Relaxed structures: Ag3Sn with Au on 4 of 18 Ag sites and Bi on 1 of 6 Sn sites

The cell and atoms relaxed within their starting symmetry. The learned potential PET-MAD chose the sites of any additives.

The crystal (Ag14Au4BiSn5), relaxed in r2SCAN:
24
Lattice="7.1718 -0.0358 0.0639 3.2605 6.9472 -0.0097 0.6554 1.5307 9.1936" pbc="T T T"
Ag 4.596 5.118 0.298
Au 2.43 3.164 0.521
Bi 6.579 2.836 1.084
Ag 4.185 0.959 1.293
Ag 1.367 0.654 1.879
Sn 9.406 5.747 2.051
Ag 6.491 5.483 2.59
Ag 4.176 3.609 2.809
Ag 8.539 3.22 3.437
Au 6.216 1.29 3.716
Sn 3.316 1.062 4.195
Ag 4.205 6.139 4.328
Ag 8.487 5.758 4.899
Sn 6.113 3.9 5.078
Au 3.237 3.633 5.62
Ag 0.935 1.742 5.855
Ag 5.256 1.37 6.475
Au 6.19 6.478 6.683
Sn 3.305 6.131 7.168
Ag 8.084 4.298 7.346
Ag 5.273 3.938 7.919
Sn 2.887 2.188 8.154
Ag 7.145 1.769 8.677
Ag 8.111 6.927 8.92
